Relaxed crystal structures

LiMn4O8 (Cm), relaxed in r2SCAN+U:
{"group": "Cm", "cell": {"a": 14.429, "b": 2.852, "c": 10.095, "beta": 137.35}, "sites": [["Li", "2a", 0.02, 0.5, 0.88], ["Mn", "2a", 0.16, 0, 0.8027], ["Mn", "2a", 0.3387, 0, 0.5006], ["Mn", "2a", 0.8143, 0, 0.1683], ["Mn", "2a", 0.6476, 0, 0.486], ["O", "2a", 0.1735, 0, 0.0108], ["O", "2a", 0.1551, 0, 0.3661], ["O", "2a", 0.7872, 0, 0.951], ["O", "2a", 0.8702, 0, 0.6573], ["O", "2a", 0.1683, 0, 0.6303], ["O", "2a", 0.5335, 0, 0.6775], ["O", "2a", 0.8049, 0, 0.3468], ["O", "2a", 0.4351, 0, 0.2866]]}

LiMn4O8 (Pm), relaxed in r2SCAN+U:
{"group": "Pm", "cell": {"a": 4.911, "b": 2.862, "c": 9.216, "beta": 89.76}, "sites": [["Li", "1a", 0.4, 0, 0.95], ["Mn", "1a", 0.033, 0, 0.1656], ["Mn", "1a", 0.4348, 0, 0.6463], ["Mn", "1b", 0.9258, 0.5, 0.873], ["Mn", "1b", 0.5544, 0.5, 0.3828], ["O", "1a", 0.1282, 0, 0.7849], ["O", "1a", 0.3933, 0, 0.2832], ["O", "1a", 0.7665, 0, 0.9739], ["O", "1a", 0.6978, 0, 0.5003], ["O", "1b", 0.8693, 0.5, 0.2648], ["O", "1b", 0.6051, 0.5, 0.751], ["O", "1b", 0.1808, 0.5, 0.0347], ["O", "1b", 0.2856, 0.5, 0.5392]]}

CoMn3O8 (Pm), relaxed in r2SCAN+U:
{"group": "Pm", "cell": {"a": 4.477, "b": 2.86, "c": 9.181, "beta": 90.37}, "sites": [["Co", "1a", 0.029, 0, 0.135], ["Mn", "1a", 0.4839, 0, 0.6323], ["Mn", "1b", 0.9879, 0.5, 0.8665], ["Mn", "1b", 0.5311, 0.5, 0.3602], ["O", "1a", 0.2002, 0, 0.7829], ["O", "1a", 0.3168, 0, 0.2766], ["O", "1a", 0.7996, 0, 0.9656], ["O", "1a", 0.7218, 0, 0.4601], ["O", "1b", 0.8199, 0.5, 0.2139], ["O", "1b", 0.6971, 0.5, 0.7166], ["O", "1b", 0.22, 0.5, 0.0393], ["O", "1b", 0.2915, 0.5, 0.5329]]}
